Relaxed crystal structures

Ca4(CN2)N2 (Pnma), relaxed in r2SCAN:
{"group": "Pnma", "cell": {"a": 11.414, "b": 3.555, "c": 13.841}, "sites": [["Ca", "4c", 0.1133, 0.25, 0.1718], ["Ca", "4c", 0.1403, 0.25, 0.7605], ["Ca", "4c", 0.3764, 0.25, 0.8845], ["Ca", "4c", 0.3797, 0.25, 0.46], ["C", "4c", 0.3603, 0.25, 0.0873], ["N", "4c", 0.2332, 0.25, 0.3154], ["N", "4c", 0.2672, 0.25, 0.0423], ["N", "4c", 0.4543, 0.25, 0.1318], ["N", "4c", 0.5003, 0.25, 0.6167]]}

SrCN2 (Pnma), relaxed in r2SCAN:
{"group": "Pnma", "cell": {"a": 12.448, "b": 3.966, "c": 5.401}, "sites": [["Sr", "4c", 0.1308, 0.25, 0.1131], ["C", "4c", 0.377, 0.25, 0.1143], ["N", "4c", 0.3274, 0.25, 0.9168], ["N", "4c", 0.4234, 0.25, 0.3151]]}

La2O(CN2)2 (C2/c), relaxed in r2SCAN:
{"group": "C2/c", "cell": {"a": 13.54, "b": 6.262, "c": 6.108, "beta": 104.76}, "sites": [["La", "8f", 0.1006, 0.2146, 0.0754], ["C", "8f", 0.1526, 0.2736, 0.6116], ["O", "4e", 0, 0.9741, 0.25], ["N", "8f", 0.0922, 0.3823, 0.4705], ["N", "8f", 0.2084, 0.1582, 0.7523]]}

La2(CN2)3 (C2/m), relaxed in r2SCAN:
{"group": "C2/m", "cell": {"a": 15.159, "b": 4.085, "c": 5.369, "beta": 96.67}, "sites": [["La", "4i", 0.1352, 0, 0.5746], ["C", "2a", 0, 0, 0], ["C", "4i", 0.328, 0, 0.9051], ["N", "4i", 0.0103, 0, 0.2297], ["N", "4i", 0.3114, 0, 0.6735], ["N", "4i", 0.3415, 0, 0.1323]]}

Sm2(CN2)3 (R-3c), relaxed in r2SCAN:
{"group": "R-3c", "cell": {"a": 6.668, "c": 29.997}, "sites": [["Sm", "12c", 0, 0, 0.3377], ["C", "18e", 0.2861, 0, 0.25], ["N", "36f", 0.2446, 0.9217, 0.2879]]}

KLaSi(CN2)4 (P21212), relaxed in r2SCAN:
{"group": "P2_12_12", "cell": {"a": 7.581, "b": 9.511, "c": 6.901}, "sites": [["K", "2a", 0, 0, 0.0812], ["La", "2b", 0, 0.5, 0.7409], ["Si", "2b", 0, 0.5, 0.2473], ["C", "4c", 0.1709, 0.2707, 0.3643], ["C", "4c", 0.2141, 0.7, 0.1258], ["N", "4c", 0.0999, 0.3873, 0.4059], ["N", "4c", 0.1365, 0.5858, 0.0873], ["N", "4c", 0.2106, 0.3073, 0.8462], ["N", "4c", 0.2364, 0.1604, 0.3291]]}
